Relaxed surfaces of DyAl3C3 (P63/mmc)

Miller indices refer to the conventional cell with roughly a = 3.4 Å, c = 17.3 Å. A slab's termination, or an adsorbate's site, needn't be the most stable one. Unless it was free, the lattice is the bulk crystal's, which may come from another functional.

A (0001) slab (12 Al, 12 C and 4 Dy atoms), relaxed in r2SCAN with the first 18 atoms held:
28
Lattice="3.4189 0 0 0 5.9218 0 0 0 32.6064" pbc="T T F"
Al 1.709 0.987 11.987
C 0 1.974 11.987
Al 0 3.948 11.987
C 1.709 4.935 11.987
Al 0 1.974 13.988
Al 1.709 4.935 13.988
C 1.709 0.987 14.692
C 0 3.948 14.692
Dy 0 0 16.303
Dy 1.709 2.961 16.303
C 0 1.974 17.914
C 1.709 4.935 17.914
Al 1.709 0.987 18.619
Al 0 3.948 18.619
C 1.709 0.987 20.62
Al 0 1.974 20.62
C 0 3.948 20.62
Al 1.709 4.935 20.62
Dy 0 5.809 8.008
C 1.709 0.9 9.217
C 0 4.016 9.424
Al 0 2.086 9.877
Al 1.709 4.797 10.038
Al 0 4.085 22.569
Al 1.709 0.875 22.729
C 1.709 4.866 23.183
C 0 2.061 23.39
Dy 1.709 3.074 24.598

A (0001) slab with H added as an adsorbate (24 Al, 24 C, 8 Dy and 1 H atoms), relaxed in r2SCAN with the first 46 atoms held:
57
Lattice="3.4189 5.9218 0 -3.4189 5.9218 0 0 0 32.6064" pbc="T T F"
Dy 0 5.809 6.758
Dy 0 11.731 6.758
C -1.709 6.822 7.967
C 1.709 6.822 7.967
C 0 4.016 8.174
C 0 9.938 8.174
Al 0 2.086 8.627
Al 0 8.007 8.627
Al -1.709 4.797 8.788
Al 1.709 4.797 8.788
C 0 1.974 10.737
Al 0 3.948 10.737
C -1.709 4.935 10.737
C 1.709 4.935 10.737
Al -1.709 6.909 10.737
Al 1.709 6.909 10.737
C 0 7.896 10.737
Al 0 9.87 10.737
Al 0 1.974 12.738
Al -1.709 4.935 12.738
Al 1.709 4.935 12.738
Al 0 7.896 12.738
C 0 3.948 13.442
C -1.709 6.909 13.442
C 1.709 6.909 13.442
C 0 9.87 13.442
Dy 0 0 15.053
Dy -1.709 2.961 15.053
Dy 1.709 2.961 15.053
Dy 0 5.922 15.053
C 0 1.974 16.664
C -1.709 4.935 16.664
C 1.709 4.935 16.664
C 0 7.896 16.664
Al 0 3.948 17.369
Al -1.709 6.909 17.369
Al 1.709 6.909 17.369
Al 0 9.87 17.369
Al 0 1.974 19.37
C 0 3.948 19.37
Al -1.709 4.935 19.37
Al 1.709 4.935 19.37
C -1.709 6.909 19.37
C 1.709 6.909 19.37
Al 0 7.896 19.37
C 0 9.87 19.37
Al 0.034 4.029 21.338
Al -0.034 9.951 21.338
Al 1.709 6.757 21.447
Al -1.709 6.864 21.407
C 1.709 4.839 21.981
C -1.709 4.864 21.99
C 0.004 2.019 22.131
C -0.004 7.941 22.131
H -1.709 5.285 23.024
Dy 1.709 3.037 23.416
Dy 1.709 8.812 23.395

A (0001) slab with H added as an adsorbate (24 Al, 24 C, 8 Dy and 1 H atoms), relaxed in r2SCAN with the first 46 atoms held:
57
Lattice="3.4189 5.9218 0 -3.4189 5.9218 0 0 0 32.6064" pbc="T T F"
Dy 0 5.809 6.758
Dy 0 11.731 6.758
C -1.709 6.822 7.967
C 1.709 6.822 7.967
C 0 4.016 8.174
C 0 9.938 8.174
Al 0 2.086 8.627
Al 0 8.007 8.627
Al -1.709 4.797 8.788
Al 1.709 4.797 8.788
C 0 1.974 10.737
Al 0 3.948 10.737
C -1.709 4.935 10.737
C 1.709 4.935 10.737
Al -1.709 6.909 10.737
Al 1.709 6.909 10.737
C 0 7.896 10.737
Al 0 9.87 10.737
Al 0 1.974 12.738
Al -1.709 4.935 12.738
Al 1.709 4.935 12.738
Al 0 7.896 12.738
C 0 3.948 13.442
C -1.709 6.909 13.442
C 1.709 6.909 13.442
C 0 9.87 13.442
Dy 0 0 15.053
Dy -1.709 2.961 15.053
Dy 1.709 2.961 15.053
Dy 0 5.922 15.053
C 0 1.974 16.664
C -1.709 4.935 16.664
C 1.709 4.935 16.664
C 0 7.896 16.664
Al 0 3.948 17.369
Al -1.709 6.909 17.369
Al 1.709 6.909 17.369
Al 0 9.87 17.369
Al 0 1.974 19.37
C 0 3.948 19.37
Al -1.709 4.935 19.37
Al 1.709 4.935 19.37
C -1.709 6.909 19.37
C 1.709 6.909 19.37
Al 0 7.896 19.37
C 0 9.87 19.37
Al 0 4.068 21.311
Al 0 9.958 21.356
Al -1.7 6.807 21.465
Al 1.7 6.807 21.465
C -1.706 4.85 21.914
C 1.706 4.85 21.914
C 0 2.036 22.038
C 0 7.936 22.145
Dy -1.629 3.043 23.402
Dy 1.629 3.043 23.402
H 0 3.165 24.953

A (0001) slab (24 Al, 24 C and 8 Dy atoms), relaxed in r2SCAN with the first 46 atoms held:
56
Lattice="3.4189 5.9218 0 -3.4189 5.9218 0 0 0 32.6064" pbc="T T F"
Dy 0 5.809 6.758
Dy 0 11.731 6.758
C -1.709 6.822 7.967
C 1.709 6.822 7.967
C 0 4.016 8.174
C 0 9.938 8.174
Al 0 2.086 8.627
Al 0 8.007 8.627
Al -1.709 4.797 8.788
Al 1.709 4.797 8.788
C 0 1.974 10.737
Al 0 3.948 10.737
C -1.709 4.935 10.737
C 1.709 4.935 10.737
Al -1.709 6.909 10.737
Al 1.709 6.909 10.737
C 0 7.896 10.737
Al 0 9.87 10.737
Al 0 1.974 12.738
Al -1.709 4.935 12.738
Al 1.709 4.935 12.738
Al 0 7.896 12.738
C 0 3.948 13.442
C -1.709 6.909 13.442
C 1.709 6.909 13.442
C 0 9.87 13.442
Dy 0 0 15.053
Dy -1.709 2.961 15.053
Dy 1.709 2.961 15.053
Dy 0 5.922 15.053
C 0 1.974 16.664
C -1.709 4.935 16.664
C 1.709 4.935 16.664
C 0 7.896 16.664
Al 0 3.948 17.369
Al -1.709 6.909 17.369
Al 1.709 6.909 17.369
Al 0 9.87 17.369
Al 0 1.974 19.37
C 0 3.948 19.37
Al -1.709 4.935 19.37
Al 1.709 4.935 19.37
C -1.709 6.909 19.37
C 1.709 6.909 19.37
Al 0 7.896 19.37
C 0 9.87 19.37
Al 0 4.086 21.319
Al 0 10.007 21.319
Al -1.709 6.798 21.48
Al 1.709 6.798 21.48
C -1.709 4.867 21.931
C 1.709 4.867 21.931
C 0 2.061 22.14
C 0 7.983 22.14
Dy -1.709 3.073 23.348
Dy 1.709 3.073 23.348
